Ba2Sc2P2C (I4/mmm)

Ba2Sc2P2C was derived from Ba2Sc2P2O (I4/mmm; itself a constructed crystal) by replacing O by C.

The geometry is from PBEsol (our DFT code, 420 eV cutoff) under symmetry constraints. Values from the machine-learned potential SevenNet-l3i5 and r2SCAN (our DFT code) follow a separate relaxation.

Computing times, on virtual CPUs of a shared AMD EPYC server
Method | k-points | One run
PBEsol (our DFT code) | 9×9×9 | 37 s on 1 CPU
r2SCAN (our DFT code) | 9×9×9 | 40 s on 1 CPU
HSE06 (our DFT code) | 7×7×7 | 38 s on 6 CPUs
HISS (our DFT code) | 7×7×7 | 36 s on 6 CPUs
SevenNet-l3i5 | n/a | under 1 s on 1 CPU
One run is the wall time to compute the 7-atom cell from scratch, at fixed geometry with those k-points, plus any analysis of its bands, orbitals and charges, which differs between methods.

The cell's proportions changed by 34% as it relaxed. The formation energy's elemental references include diamond-cubic C and orthorhombic P. The density of states is a broadened average over interpolated bands, and can be 20% or more from the value at the Fermi level itself.

The crystal is tetragonal (I4/mmm). Its primitive cell in JSON:
{"lattice_angstrom": [[0.0, -4.4209, 0.0], [-4.4209, 0.0, 0.0], [2.2105, -2.2105, -8.2434]], "species": ["C", "P", "P", "Sc", "Sc", "Ba", "Ba"], "fractional": [[0.0, 0.0, 0.0], [0.3897, 0.6103, 0.2207], [0.6103, 0.3897, 0.7793], [0.5, 0.0, 0.0], [0.0, 0.5, 0.0], [0.1686, 0.8314, 0.6629], [0.8314, 0.1686, 0.3371]]}

Property | Method and value
Formation energy (eV/atom) | PBEsol gives −1.001, SevenNet-l3i5 gives −0.981, r2SCAN gives −1.156
Volume per atom (Å³) | PBEsol gives 23.02, SevenNet-l3i5 gives 26.72, r2SCAN gives 24.04
Bulk modulus (GPa) | PBEsol gives 49, SevenNet-l3i5 gives 45, r2SCAN gives 47
Density of states at E_F (states/eV per atom) | PBEsol gives 0.09, r2SCAN gives 0.08

It has no band gap in PBEsol. It has none in HSE06 or HISS either. Local-orbital WC in the program SIESTA has no result, as it relaxes the parent to another structure.

At 0 K, PBEsol finds no imaginary vibration in a supercell of 189 atoms.